Relaxed surfaces of SbTiVO6 (P-421m)

Miller indices refer to the conventional cell with roughly a = 4.6 Å, c = 9.1 Å. A slab's termination, or an adsorbate's site, needn't be the most stable one. Unless it was free, the lattice is the bulk crystal's, which may come from another functional.

A (110) slab with O added as an adsorbate (73 O, 12 Sb, 12 Ti and 12 V atoms, net moment 2 μB), relaxed in r2SCAN+U with the first 36 atoms held:
109
Lattice="6.543 0 0 0 18.2783 0 0 0 23.8239" pbc="T T F"
O 4.886 2.301 6.223
O 4.922 5.267 6.21
O 4.914 8.354 6.177
O 4.92 11.44 6.223
O 4.886 14.406 6.21
O 4.896 17.493 6.177
Ti 4.866 0.763 7.21
Sb 1.591 2.256 7.175
V 4.917 3.836 7.224
Ti 4.946 9.902 7.211
Sb 1.68 11.395 7.175
V 4.893 12.975 7.225
O 2.894 0.536 7.292
O 0.33 0.577 7.319
O 2.898 4.063 7.294
O 0.423 6.818 7.291
O 2.892 6.856 7.338
O 0.374 9.672 7.289
O 2.937 9.718 7.322
O 0.372 13.209 7.286
O 0.374 15.998 7.342
O 2.842 15.956 7.285
O 0.325 3.944 7.373
Sb 4.918 6.856 7.411
O 2.944 13.078 7.383
Sb 4.89 15.994 7.41
V 1.634 5.278 7.58
Ti 1.662 8.342 7.59
V 1.632 14.419 7.58
Ti 1.604 17.482 7.59
O 4.864 2.304 8.663
O 4.915 5.367 8.713
O 4.932 8.357 8.731
O 4.964 11.444 8.664
O 4.897 14.507 8.714
O 4.869 17.495 8.73
O 1.643 2.242 9.261
O 1.628 11.344 9.274
O 1.614 5.342 9.401
O 1.632 8.376 9.43
O 1.642 14.519 9.422
O 1.637 17.52 9.411
Sb 4.9 2.323 10.639
V 1.627 3.701 10.561
O 3.551 3.819 10.588
O 6.253 3.813 10.582
V 4.905 5.336 10.645
V 1.654 12.909 10.649
Ti 4.888 17.489 10.64
O 3.619 0.786 10.683
O 6.178 0.782 10.66
Sb 1.634 6.828 10.684
O 3.591 6.896 10.652
O 6.22 6.902 10.675
Ti 4.903 8.347 10.667
O 3.624 9.908 10.652
O 6.212 9.889 10.677
Ti 1.643 10.083 10.652
Sb 4.932 11.46 10.663
O 3.6 12.923 10.66
O 6.242 12.944 10.665
V 4.907 14.478 10.661
Sb 1.622 16.041 10.72
O 3.588 16.063 10.688
O 6.203 16.074 10.681
Ti 1.626 0.89 10.806
O 1.619 2.337 11.802
O 1.636 5.256 11.88
O 1.662 8.374 11.909
O 1.644 14.474 11.916
O 1.637 11.334 12.042
O 1.631 17.562 11.974
O 4.927 2.416 12.615
O 4.889 5.316 12.595
O 4.865 8.311 12.595
O 4.899 14.493 12.611
O 4.894 17.52 12.605
O 4.94 11.421 12.662
V 1.55 5.164 13.746
Ti 1.633 8.28 13.741
V 1.639 14.367 13.736
O 0.322 0.814 13.915
O 2.952 0.799 13.904
O 2.982 3.885 13.946
O 0.378 6.796 13.931
Sb 4.883 6.802 13.918
Sb 4.907 15.985 13.904
Ti 4.912 0.762 14
O 0.355 9.625 14.017
O 2.918 9.669 14.022
O 2.937 13.057 13.97
O 0.363 13.167 14.017
O 2.88 15.922 14.016
O 0.375 15.959 13.974
V 4.674 3.775 14.073
O 0.383 4.069 14.094
O 2.836 6.752 14.052
Ti 4.917 9.863 14.117
Sb 1.659 11.343 14.132
V 4.896 12.954 14.101
Ti 1.633 17.396 14.077
Sb 1.647 1.658 15.135
O 4.884 2.391 15.085
O 4.885 5.213 15.096
O 4.903 8.308 15.144
O 4.92 11.405 15.095
O 4.897 14.392 15.106
O 4.907 17.539 15.084
O 1.635 17.994 15.758

A (110) slab with O added as an adsorbate (73 O, 12 Sb, 12 Ti and 12 V atoms, net moment 2 μB), relaxed in r2SCAN+U with the first 36 atoms held:
109
Lattice="6.543 0 0 0 18.2783 0 0 0 23.8239" pbc="T T F"
O 4.886 2.301 6.223
O 4.922 5.267 6.21
O 4.914 8.354 6.177
O 4.92 11.44 6.223
O 4.886 14.406 6.21
O 4.896 17.493 6.177
Ti 4.866 0.763 7.21
Sb 1.591 2.256 7.175
V 4.917 3.836 7.224
Ti 4.946 9.902 7.211
Sb 1.68 11.395 7.175
V 4.893 12.975 7.225
O 2.894 0.536 7.292
O 0.33 0.577 7.319
O 2.898 4.063 7.294
O 0.423 6.818 7.291
O 2.892 6.856 7.338
O 0.374 9.672 7.289
O 2.937 9.718 7.322
O 0.372 13.209 7.286
O 0.374 15.998 7.342
O 2.842 15.956 7.285
O 0.325 3.944 7.373
Sb 4.918 6.856 7.411
O 2.944 13.078 7.383
Sb 4.89 15.994 7.41
V 1.634 5.278 7.58
Ti 1.662 8.342 7.59
V 1.632 14.419 7.58
Ti 1.604 17.482 7.59
O 4.864 2.304 8.663
O 4.915 5.367 8.713
O 4.932 8.357 8.731
O 4.964 11.444 8.664
O 4.897 14.507 8.714
O 4.869 17.495 8.73
O 1.642 2.199 9.219
O 1.629 11.35 9.273
O 1.616 5.366 9.4
O 1.632 8.386 9.429
O 1.643 14.528 9.424
O 1.639 17.516 9.406
Sb 4.904 2.315 10.634
V 1.637 3.751 10.577
O 3.63 3.859 10.593
O 6.178 3.858 10.587
V 4.908 5.297 10.64
O 3.609 6.878 10.623
O 6.204 6.884 10.646
O 3.625 9.909 10.65
V 1.655 12.92 10.646
Ti 4.89 17.493 10.634
O 3.629 0.789 10.69
O 6.174 0.783 10.664
Sb 1.634 6.842 10.681
Ti 4.903 8.355 10.661
O 6.213 9.89 10.674
Ti 1.643 10.094 10.653
Sb 4.933 11.465 10.661
O 3.602 12.926 10.66
O 6.243 12.947 10.664
V 4.908 14.482 10.659
Sb 1.623 16.06 10.726
O 3.592 16.067 10.693
O 6.202 16.077 10.685
Ti 1.63 0.952 10.753
O 1.623 2.339 11.813
O 1.642 5.319 11.903
O 1.665 8.384 11.904
O 1.645 14.48 11.915
O 1.639 11.34 12.042
O 1.632 17.576 11.975
O 4.888 5.383 12.5
O 4.936 2.423 12.628
O 4.869 8.314 12.587
O 4.901 14.49 12.612
O 4.896 17.521 12.616
O 4.942 11.422 12.66
V 1.555 5.163 13.743
Ti 1.639 8.286 13.739
V 1.639 14.369 13.732
O 0.31 0.819 13.927
O 2.96 0.801 13.902
O 3.003 3.908 13.917
O 0.38 6.803 13.931
Sb 4.887 6.819 13.915
Sb 4.907 15.977 13.904
Ti 4.911 0.732 13.999
O 0.358 4.072 14.039
O 2.847 6.765 14.049
O 0.358 9.63 14.011
O 2.922 9.673 14.016
O 2.939 13.059 13.967
O 0.364 13.162 14.014
O 2.881 15.92 14.01
O 0.376 15.956 13.972
Ti 1.634 17.395 14.045
V 4.697 3.733 14.062
Ti 4.921 9.874 14.116
Sb 1.661 11.349 14.135
V 4.898 12.956 14.099
O 4.903 5.219 15.045
Sb 1.652 1.648 15.137
O 4.861 2.397 15.108
O 4.908 8.319 15.144
O 4.921 11.409 15.098
O 4.899 14.39 15.11
O 4.905 17.526 15.095
O 1.641 17.991 15.74

A (110) slab (72 O, 12 Sb, 12 Ti and 12 V atoms), relaxed in r2SCAN+U with the first 36 atoms held:
108
Lattice="6.543 0 0 0 18.2783 0 0 0 23.8239" pbc="T T F"
O 4.886 2.301 6.223
O 4.922 5.267 6.21
O 4.914 8.354 6.177
O 4.92 11.44 6.223
O 4.886 14.406 6.21
O 4.896 17.493 6.177
Ti 4.866 0.763 7.21
Sb 1.591 2.256 7.175
V 4.917 3.836 7.224
Ti 4.946 9.902 7.211
Sb 1.68 11.395 7.175
V 4.893 12.975 7.225
O 2.894 0.536 7.292
O 0.33 0.577 7.319
O 2.898 4.063 7.294
O 0.423 6.818 7.291
O 2.892 6.856 7.338
O 0.374 9.672 7.289
O 2.937 9.718 7.322
O 0.372 13.209 7.286
O 0.374 15.998 7.342
O 2.842 15.956 7.285
O 0.325 3.944 7.373
Sb 4.918 6.856 7.411
O 2.944 13.078 7.383
Sb 4.89 15.994 7.41
V 1.634 5.278 7.58
Ti 1.662 8.342 7.59
V 1.632 14.419 7.58
Ti 1.604 17.482 7.59
O 4.864 2.304 8.663
O 4.915 5.367 8.713
O 4.932 8.357 8.731
O 4.964 11.444 8.664
O 4.897 14.507 8.714
O 4.869 17.495 8.73
O 1.637 2.241 9.216
O 1.634 11.358 9.285
O 1.625 5.373 9.417
O 1.641 8.419 9.43
O 1.642 14.499 9.42
O 1.631 17.514 9.408
O 6.171 0.775 10.646
V 1.625 3.738 10.606
O 3.611 0.777 10.652
Ti 1.621 0.997 10.658
Sb 4.89 2.327 10.664
O 3.585 3.813 10.652
O 6.21 3.8 10.652
V 4.909 5.328 10.664
Sb 1.647 6.875 10.657
O 3.595 6.918 10.678
O 6.24 6.916 10.691
Ti 4.92 8.35 10.669
O 3.629 9.918 10.671
O 6.222 9.902 10.678
Ti 1.651 10.105 10.66
Sb 4.94 11.471 10.667
V 1.66 12.918 10.671
O 3.605 12.934 10.673
O 6.246 12.961 10.675
V 4.905 14.495 10.67
Sb 1.617 16.023 10.676
O 3.575 16.071 10.689
O 6.207 16.086 10.695
Ti 4.881 17.523 10.65
O 1.625 2.25 11.868
O 1.64 5.323 11.937
O 1.655 8.39 11.927
O 1.648 14.511 11.933
O 1.631 17.589 11.922
O 1.635 11.365 12.053
O 4.904 5.327 12.629
O 4.901 8.326 12.607
O 4.894 14.534 12.629
O 4.858 17.558 12.621
O 4.889 2.313 12.686
O 4.966 11.437 12.666
V 1.634 5.232 13.689
Ti 1.597 17.606 13.745
Ti 1.646 8.327 13.76
V 1.631 14.488 13.765
Sb 4.909 6.815 13.931
Sb 4.885 16.042 13.915
O 0.421 6.764 14.027
O 2.856 6.757 14.039
O 0.362 9.625 14.044
O 2.925 9.712 14.027
O 2.939 13.094 13.951
O 2.831 16.037 14.048
O 0.378 16.092 13.983
O 0.374 0.723 14.134
O 2.853 0.728 14.149
Ti 4.875 0.808 14.124
O 0.407 3.845 14.092
O 2.851 3.845 14.11
V 4.901 3.787 14.124
Ti 4.936 9.891 14.117
Sb 1.689 11.423 14.126
V 4.89 13.007 14.116
O 0.378 13.289 14.07
Sb 1.621 2.314 14.859
O 4.911 5.236 15.126
O 4.894 8.331 15.146
O 4.925 11.449 15.089
O 4.871 14.446 15.119
O 4.897 2.306 15.175
O 4.883 17.534 15.154

A (110) slab with O2H added as an adsorbate (1 H, 74 O, 12 Sb, 12 Ti and 12 V atoms, net moment 1 μB), relaxed in r2SCAN+U with the first 36 atoms held:
111
Lattice="6.543 0 0 0 18.2783 0 0 0 23.8239" pbc="T T F"
O 4.886 2.301 6.223
O 4.922 5.267 6.21
O 4.914 8.354 6.177
O 4.92 11.44 6.223
O 4.886 14.406 6.21
O 4.896 17.493 6.177
Ti 4.866 0.763 7.21
Sb 1.591 2.256 7.175
V 4.917 3.836 7.224
Ti 4.946 9.902 7.211
Sb 1.68 11.395 7.175
V 4.893 12.975 7.225
O 2.894 0.536 7.292
O 0.33 0.577 7.319
O 2.898 4.063 7.294
O 0.423 6.818 7.291
O 2.892 6.856 7.338
O 0.374 9.672 7.289
O 2.937 9.718 7.322
O 0.372 13.209 7.286
O 0.374 15.998 7.342
O 2.842 15.956 7.285
O 0.325 3.944 7.373
Sb 4.918 6.856 7.411
O 2.944 13.078 7.383
Sb 4.89 15.994 7.41
V 1.634 5.278 7.58
Ti 1.662 8.342 7.59
V 1.632 14.419 7.58
Ti 1.604 17.482 7.59
O 4.864 2.304 8.663
O 4.915 5.367 8.713
O 4.932 8.357 8.731
O 4.964 11.444 8.664
O 4.897 14.507 8.714
O 4.869 17.495 8.73
O 1.634 2.191 9.279
O 1.637 11.354 9.271
O 1.626 5.355 9.413
O 1.641 8.418 9.421
O 1.649 14.532 9.418
O 1.638 17.542 9.422
Sb 4.887 2.324 10.644
V 1.624 3.727 10.611
Sb 1.647 6.877 10.64
V 1.654 12.914 10.636
O 6.246 12.943 10.644
Ti 4.894 17.485 10.647
O 3.604 0.777 10.681
O 6.182 0.784 10.662
Ti 1.622 0.884 10.744
O 3.576 3.813 10.653
O 6.217 3.798 10.658
V 4.909 5.336 10.66
O 3.595 6.92 10.666
O 6.24 6.915 10.672
Ti 4.922 8.359 10.66
O 3.63 9.914 10.664
O 6.219 9.901 10.669
Ti 1.649 10.114 10.668
Sb 4.935 11.466 10.66
O 3.603 12.927 10.661
V 4.914 14.476 10.651
Sb 1.625 16.051 10.731
O 3.591 16.055 10.687
O 6.206 16.07 10.656
O 1.637 5.342 11.921
O 1.65 8.4 11.902
O 1.616 14.462 11.898
O 1.63 2.261 12.028
O 1.635 11.36 12.048
O 1.612 17.57 11.964
O 4.881 2.337 12.64
O 4.905 5.372 12.624
O 4.916 8.339 12.598
O 4.961 14.476 12.598
O 4.92 17.508 12.587
O 4.962 11.428 12.66
V 1.633 5.3 13.687
Ti 1.651 8.373 13.734
V 1.662 14.417 13.705
O 2.895 15.897 13.832
O 2.937 0.633 13.911
O 0.296 0.656 13.873
Sb 4.913 6.86 13.933
O 2.956 13.075 13.914
Sb 4.912 15.987 13.863
Ti 4.91 0.794 14.002
O 0.367 4.149 13.986
O 2.897 4.147 13.998
O 0.436 6.822 14.026
O 2.849 6.82 14.029
O 0.366 9.679 14.025
O 2.939 9.708 14.001
O 0.386 13.171 14.035
O 0.388 15.965 14.008
Sb 1.626 2.167 14.08
V 4.898 3.868 14.117
Ti 4.933 9.916 14.11
V 4.92 12.98 14.099
Sb 1.677 11.427 14.158
Ti 1.629 17.43 14.168
O 4.897 2.372 15.059
O 4.909 5.311 15.145
O 4.92 11.445 15.103
O 4.885 14.418 15.099
O 4.827 17.508 15.104
O 4.91 8.361 15.151
O 1.35 18.065 15.92
H 3.251 17.504 16.032
O 2.36 17.058 16.096

A (110) slab with O2H added as an adsorbate (1 H, 74 O, 12 Sb, 12 Ti and 12 V atoms, net moment 1 μB), relaxed in r2SCAN+U with the first 36 atoms held:
111
Lattice="6.543 0 0 0 18.2783 0 0 0 23.8239" pbc="T T F"
O 4.886 2.301 6.223
O 4.922 5.267 6.21
O 4.914 8.354 6.177
O 4.92 11.44 6.223
O 4.886 14.406 6.21
O 4.896 17.493 6.177
Ti 4.866 0.763 7.21
Sb 1.591 2.256 7.175
V 4.917 3.836 7.224
Ti 4.946 9.902 7.211
Sb 1.68 11.395 7.175
V 4.893 12.975 7.225
O 2.894 0.536 7.292
O 0.33 0.577 7.319
O 2.898 4.063 7.294
O 0.423 6.818 7.291
O 2.892 6.856 7.338
O 0.374 9.672 7.289
O 2.937 9.718 7.322
O 0.372 13.209 7.286
O 0.374 15.998 7.342
O 2.842 15.956 7.285
O 0.325 3.944 7.373
Sb 4.918 6.856 7.411
O 2.944 13.078 7.383
Sb 4.89 15.994 7.41
V 1.634 5.278 7.58
Ti 1.662 8.342 7.59
V 1.632 14.419 7.58
Ti 1.604 17.482 7.59
O 4.864 2.304 8.663
O 4.915 5.367 8.713
O 4.932 8.357 8.731
O 4.964 11.444 8.664
O 4.897 14.507 8.714
O 4.869 17.495 8.73
O 1.636 2.197 9.277
O 1.63 11.376 9.277
O 1.624 5.356 9.408
O 1.633 8.404 9.421
O 1.648 14.523 9.402
O 1.638 17.51 9.419
O 6.187 0.774 10.628
V 1.629 3.745 10.644
O 3.619 9.929 10.648
Sb 4.932 11.446 10.647
V 1.655 12.922 10.63
O 3.632 12.956 10.604
O 6.212 12.973 10.602
V 4.911 14.459 10.639
O 3.618 16.006 10.639
O 6.185 16.011 10.631
Ti 4.896 17.522 10.644
O 3.609 0.777 10.659
Ti 1.627 0.913 10.713
Sb 4.899 2.329 10.657
O 3.581 3.802 10.66
O 6.221 3.801 10.656
V 4.905 5.334 10.661
Sb 1.637 6.86 10.666
O 3.593 6.928 10.655
O 6.223 6.931 10.675
Ti 4.908 8.332 10.659
O 6.215 9.908 10.665
Ti 1.642 10.103 10.673
Sb 1.63 16.012 10.736
O 1.642 5.349 11.907
O 1.654 8.414 11.897
O 1.642 14.41 11.88
O 1.62 17.569 11.91
O 1.616 2.218 12.047
O 1.621 11.363 12.035
O 4.916 14.462 12.452
O 4.907 17.538 12.537
O 4.89 5.365 12.607
O 4.872 8.366 12.602
O 4.945 11.453 12.637
O 4.934 2.305 12.656
O 2.911 15.935 13.594
V 1.633 5.263 13.745
Ti 1.618 8.347 13.735
O 0.333 15.954 13.7
V 1.609 14.464 13.773
Sb 4.895 16.003 13.791
Sb 4.895 6.843 13.915
O 2.931 13.055 13.909
O 0.347 0.548 14.034
O 2.918 0.599 14.004
O 2.934 3.953 13.974
O 0.356 4.076 14.022
O 2.856 6.83 14.033
O 0.38 6.869 13.971
O 0.338 9.674 14.007
O 2.913 9.732 14.013
O 0.343 13.218 14.005
Ti 1.639 17.431 13.974
Ti 4.917 0.764 14.098
Sb 1.651 2.227 14.141
V 4.885 3.831 14.101
Ti 4.909 9.867 14.105
V 4.878 12.928 14.054
Sb 1.661 11.426 14.156
O 4.82 14.445 14.994
O 4.915 2.302 15.095
O 4.892 5.272 15.118
O 4.911 11.46 15.077
O 4.868 17.447 15.074
O 4.888 8.356 15.15
O 1.818 15.264 15.797
O 1.77 16.706 15.76
H 2.721 15.116 16.131

A (110) slab with O2H added as an adsorbate (1 H, 74 O, 12 Sb, 12 Ti and 12 V atoms, net moment 1 μB), relaxed in r2SCAN+U with the first 36 atoms held:
111
Lattice="6.543 0 0 0 18.2783 0 0 0 23.8239" pbc="T T F"
O 4.886 2.301 6.223
O 4.922 5.267 6.21
O 4.914 8.354 6.177
O 4.92 11.44 6.223
O 4.886 14.406 6.21
O 4.896 17.493 6.177
Ti 4.866 0.763 7.21
Sb 1.591 2.256 7.175
V 4.917 3.836 7.224
Ti 4.946 9.902 7.211
Sb 1.68 11.395 7.175
V 4.893 12.975 7.225
O 2.894 0.536 7.292
O 0.33 0.577 7.319
O 2.898 4.063 7.294
O 0.423 6.818 7.291
O 2.892 6.856 7.338
O 0.374 9.672 7.289
O 2.937 9.718 7.322
O 0.372 13.209 7.286
O 0.374 15.998 7.342
O 2.842 15.956 7.285
O 0.325 3.944 7.373
Sb 4.918 6.856 7.411
O 2.944 13.078 7.383
Sb 4.89 15.994 7.41
V 1.634 5.278 7.58
Ti 1.662 8.342 7.59
V 1.632 14.419 7.58
Ti 1.604 17.482 7.59
O 4.864 2.304 8.663
O 4.915 5.367 8.713
O 4.932 8.357 8.731
O 4.964 11.444 8.664
O 4.897 14.507 8.714
O 4.869 17.495 8.73
O 1.633 2.184 9.286
O 1.641 11.375 9.272
O 1.628 5.36 9.404
O 1.646 8.404 9.421
O 1.652 14.524 9.403
O 1.637 17.527 9.413
Sb 4.88 2.337 10.647
V 1.617 3.745 10.632
O 3.574 3.818 10.646
O 6.212 3.796 10.649
Sb 4.939 11.451 10.646
V 1.656 12.92 10.615
O 3.635 12.966 10.627
O 6.218 12.981 10.603
V 4.914 14.475 10.647
O 3.612 16 10.642
O 6.182 16.012 10.606
O 3.606 0.768 10.675
O 6.171 0.78 10.658
V 4.911 5.337 10.659
Sb 1.654 6.858 10.666
O 3.608 6.938 10.666
O 6.238 6.928 10.662
Ti 4.931 8.333 10.659
O 3.63 9.93 10.657
O 6.226 9.917 10.652
Ti 1.653 10.101 10.67
Sb 1.624 16.041 10.715
Ti 4.893 17.528 10.654
Ti 1.618 0.909 10.758
O 1.631 5.348 11.904
O 1.646 8.415 11.894
O 1.612 14.442 11.865
O 1.601 17.55 11.932
O 1.633 2.248 12.037
O 1.634 11.366 12.025
O 4.957 14.494 12.472
O 4.926 17.46 12.548
O 4.86 2.341 12.643
O 4.921 5.371 12.608
O 4.942 8.369 12.6
O 4.977 11.459 12.634
V 1.634 5.246 13.744
Ti 1.666 8.333 13.73
V 1.665 14.405 13.686
O 2.906 15.868 13.782
O 0.284 0.64 13.86
O 2.931 0.575 13.872
Sb 4.924 6.851 13.915
O 2.969 13.054 13.867
O 0.383 15.941 13.944
Sb 4.92 15.996 13.862
Ti 4.89 0.818 14.033
O 0.328 3.965 13.985
O 2.91 4.076 14.025
O 0.42 6.837 14.019
O 2.899 6.868 13.976
O 0.381 9.689 14.022
O 2.948 9.716 13.985
V 4.917 12.92 14.049
O 0.387 13.17 13.998
Sb 1.597 2.194 14.143
V 4.916 3.852 14.098
Ti 4.952 9.869 14.109
Ti 1.632 17.452 14.14
Sb 1.687 11.398 14.158
O 4.887 14.396 15.012
O 4.872 2.302 15.081
O 4.919 5.282 15.122
O 4.928 11.444 15.08
O 4.826 17.483 15.11
O 4.921 8.359 15.153
O 1.352 18.021 15.913
O 2.352 16.998 16.048
H 3.253 17.432 15.999

A (110) slab with OH added as an adsorbate (1 H, 73 O, 12 Sb, 12 Ti and 12 V atoms, net moment 1 μB), relaxed in r2SCAN+U with the first 36 atoms held:
110
Lattice="6.543 0 0 0 18.2783 0 0 0 23.8239" pbc="T T F"
O 4.886 2.301 6.223
O 4.922 5.267 6.21
O 4.914 8.354 6.177
O 4.92 11.44 6.223
O 4.886 14.406 6.21
O 4.896 17.493 6.177
Ti 4.866 0.763 7.21
Sb 1.591 2.256 7.175
V 4.917 3.836 7.224
Ti 4.946 9.902 7.211
Sb 1.68 11.395 7.175
V 4.893 12.975 7.225
O 2.894 0.536 7.292
O 0.33 0.577 7.319
O 2.898 4.063 7.294
O 0.423 6.818 7.291
O 2.892 6.856 7.338
O 0.374 9.672 7.289
O 2.937 9.718 7.322
O 0.372 13.209 7.286
O 0.374 15.998 7.342
O 2.842 15.956 7.285
O 0.325 3.944 7.373
Sb 4.918 6.856 7.411
O 2.944 13.078 7.383
Sb 4.89 15.994 7.41
V 1.634 5.278 7.58
Ti 1.662 8.342 7.59
V 1.632 14.419 7.58
Ti 1.604 17.482 7.59
O 4.864 2.304 8.663
O 4.915 5.367 8.713
O 4.932 8.357 8.731
O 4.964 11.444 8.664
O 4.897 14.507 8.714
O 4.869 17.495 8.73
O 1.636 2.22 9.266
O 1.631 11.365 9.275
O 1.629 5.353 9.413
O 1.639 8.406 9.426
O 1.637 14.493 9.419
O 1.629 17.52 9.428
Ti 1.623 0.949 10.644
O 3.625 9.914 10.648
Ti 1.648 10.099 10.629
O 3.595 0.778 10.659
O 6.19 0.781 10.651
Sb 4.888 2.323 10.662
V 1.622 3.758 10.663
O 3.577 3.81 10.665
O 6.217 3.793 10.663
V 4.91 5.338 10.662
Sb 1.65 6.86 10.668
O 3.603 6.933 10.667
O 6.236 6.925 10.668
Ti 4.925 8.352 10.661
O 6.217 9.914 10.67
Sb 4.922 11.467 10.653
V 1.644 12.931 10.705
O 3.595 12.934 10.659
O 6.233 12.947 10.67
V 4.902 14.479 10.656
Sb 1.62 15.973 10.715
O 3.581 16.061 10.671
O 6.205 16.071 10.67
Ti 4.887 17.484 10.654
O 1.634 5.35 11.919
O 1.646 8.402 11.911
O 1.632 17.567 11.894
O 1.631 2.214 12.044
O 1.658 11.339 12.037
O 1.632 14.494 11.987
O 4.916 5.369 12.612
O 4.93 8.366 12.604
O 4.895 14.494 12.597
O 4.886 17.522 12.588
O 4.881 2.309 12.666
O 4.904 11.442 12.657
Ti 1.655 8.31 13.735
Ti 1.621 17.467 13.717
V 1.637 5.25 13.751
Sb 4.919 6.854 13.914
O 0.365 13.081 13.878
O 0.376 16.008 13.896
O 2.879 15.979 13.946
Sb 4.9 16 13.874
O 2.908 0.547 14.033
O 0.345 0.568 14.014
O 0.338 3.975 13.991
O 2.915 4.04 14.024
O 0.415 6.834 14.026
O 2.889 6.855 13.996
O 0.377 9.711 14.027
O 2.924 9.702 14.033
O 2.931 13.127 13.96
V 1.649 14.393 14.007
Ti 4.887 0.758 14.115
Sb 1.616 2.228 14.136
V 4.916 3.832 14.103
Ti 4.923 9.899 14.121
Sb 1.645 11.359 14.078
V 4.937 12.965 14.057
O 4.901 2.301 15.104
O 4.916 5.272 15.114
O 4.924 8.358 15.149
O 4.933 11.45 15.091
O 4.965 14.385 15.083
O 4.911 17.477 15.137
O 1.479 14.532 15.774
H 0.578 14.619 16.121

A (110) slab with OH added as an adsorbate (1 H, 73 O, 12 Sb, 12 Ti and 12 V atoms, net moment 1 μB), relaxed in r2SCAN+U with the first 36 atoms held:
110
Lattice="6.543 0 0 0 18.2783 0 0 0 23.8239" pbc="T T F"
O 4.886 2.301 6.223
O 4.922 5.267 6.21
O 4.914 8.354 6.177
O 4.92 11.44 6.223
O 4.886 14.406 6.21
O 4.896 17.493 6.177
Ti 4.866 0.763 7.21
Sb 1.591 2.256 7.175
V 4.917 3.836 7.224
Ti 4.946 9.902 7.211
Sb 1.68 11.395 7.175
V 4.893 12.975 7.225
O 2.894 0.536 7.292
O 0.33 0.577 7.319
O 2.898 4.063 7.294
O 0.423 6.818 7.291
O 2.892 6.856 7.338
O 0.374 9.672 7.289
O 2.937 9.718 7.322
O 0.372 13.209 7.286
O 0.374 15.998 7.342
O 2.842 15.956 7.285
O 0.325 3.944 7.373
Sb 4.918 6.856 7.411
O 2.944 13.078 7.383
Sb 4.89 15.994 7.41
V 1.634 5.278 7.58
Ti 1.662 8.342 7.59
V 1.632 14.419 7.58
Ti 1.604 17.482 7.59
O 4.864 2.304 8.663
O 4.915 5.367 8.713
O 4.932 8.357 8.731
O 4.964 11.444 8.664
O 4.897 14.507 8.714
O 4.869 17.495 8.73
O 1.637 2.221 9.259
O 1.63 11.372 9.29
O 1.627 5.35 9.418
O 1.634 8.415 9.411
O 1.634 14.493 9.422
O 1.629 17.526 9.431
O 6.197 0.784 10.646
Ti 1.624 0.937 10.627
V 1.626 3.748 10.639
Sb 1.645 6.89 10.639
O 3.628 9.903 10.64
O 3.593 0.786 10.658
Sb 4.893 2.324 10.657
O 3.575 3.809 10.664
O 6.223 3.798 10.662
V 4.908 5.342 10.662
O 3.593 6.914 10.661
O 6.237 6.909 10.668
Ti 4.919 8.371 10.661
O 6.209 9.902 10.67
Ti 1.646 10.13 10.685
Sb 4.92 11.465 10.656
V 1.642 12.926 10.73
O 3.595 12.934 10.664
O 6.228 12.947 10.675
V 4.9 14.477 10.659
Sb 1.618 15.969 10.715
O 3.581 16.072 10.667
O 6.203 16.085 10.673
Ti 4.883 17.477 10.652
O 1.636 5.348 11.922
O 1.648 8.401 11.897
O 1.639 17.575 11.897
O 1.626 2.228 12.029
O 1.631 14.52 11.997
O 1.661 11.334 12.065
O 4.905 5.362 12.62
O 4.91 8.322 12.593
O 4.898 11.393 12.644
O 4.883 14.51 12.587
O 4.877 17.544 12.6
O 4.9 2.313 12.653
V 1.635 5.311 13.685
Ti 1.641 8.4 13.741
Ti 1.625 17.46 13.715
O 0.345 13.029 13.837
Sb 4.909 6.849 13.931
O 2.935 13.079 13.944
Sb 4.895 15.994 13.887
O 0.366 16.068 13.894
O 0.355 0.605 14.027
O 2.904 0.61 14.041
O 0.37 4.13 13.982
O 2.897 4.126 13.987
O 0.432 6.796 14.029
O 2.843 6.795 14.028
O 0.34 9.67 14.011
O 2.941 9.658 14.022
V 4.913 12.942 14.038
V 1.632 14.449 14.023
O 2.88 16.037 13.975
Ti 4.897 0.755 14.09
Sb 1.629 2.213 14.09
V 4.905 3.853 14.111
Ti 4.911 9.896 14.101
Sb 1.631 11.492 14.246
O 4.908 2.353 15.079
O 4.907 5.28 15.137
O 4.919 11.449 15.077
O 4.983 14.426 15.072
O 4.909 17.515 15.124
O 4.915 8.336 15.154
O 1.408 14.481 15.787
H 0.485 14.502 16.083
